Relaxed surfaces of NaKLa2V2O8 (P21/m)

Miller indices refer to the conventional cell with roughly a = 7.6 Å, b = 3.8 Å, c = 12.9 Å, beta = 90.3°. A slab's termination, or an adsorbate's site, needn't be the most stable one. Unless it was free, the lattice is the bulk crystal's, which may come from another functional.

A (001) slab (4 K, 8 La, 4 Na, 32 O and 8 V atoms), relaxed in r2SCAN:
56
Lattice="7.5818 0 0 0 7.5917 0 0 0 26.1076" pbc="T T F"
K 6.688 2.846 7.689
K 6.688 6.642 7.689
O 1.141 0.948 7.882
O 4.661 0.948 7.895
O 1.141 4.744 7.882
O 4.661 4.744 7.895
Na 2.906 2.848 8.119
Na 2.906 6.643 8.119
V 1.022 0.949 9.549
V 1.022 4.745 9.549
V 4.781 0.949 9.563
V 4.781 4.745 9.563
O 6.695 0.949 9.902
O 6.695 4.745 9.902
O 2.898 0.949 10.026
O 1.022 2.847 9.954
O 4.781 2.847 9.965
O 2.898 4.745 10.026
O 1.022 6.643 9.954
O 4.781 6.643 9.965
La 2.891 2.847 11.638
La 6.702 2.847 11.605
La 2.891 6.643 11.638
La 6.702 6.643 11.605
O 0.977 0.949 12.099
O 4.828 0.949 12.089
O 0.977 4.745 12.099
O 4.828 4.745 12.089
O 2.871 2.847 14.019
O 6.722 2.847 14.008
O 2.871 6.643 14.019
O 6.722 6.643 14.008
La 0.997 0.949 14.503
La 4.808 0.949 14.469
La 0.997 4.745 14.503
La 4.808 4.745 14.469
O 2.918 0.949 16.143
O 4.8 2.847 16.082
O 2.918 4.745 16.143
O 4.8 6.643 16.082
O 6.677 0.949 16.154
O 1.004 2.847 16.205
O 6.677 4.745 16.154
O 1.004 6.643 16.205
V 2.918 2.847 16.544
V 2.918 6.643 16.544
V 6.677 2.847 16.558
V 6.677 6.643 16.558
Na 4.792 0.948 17.989
Na 4.792 4.744 17.989
O 3.038 2.848 18.213
O 6.557 2.848 18.226
O 3.038 6.643 18.213
O 6.557 6.644 18.226
K 1.011 0.95 18.418
K 1.011 4.746 18.418
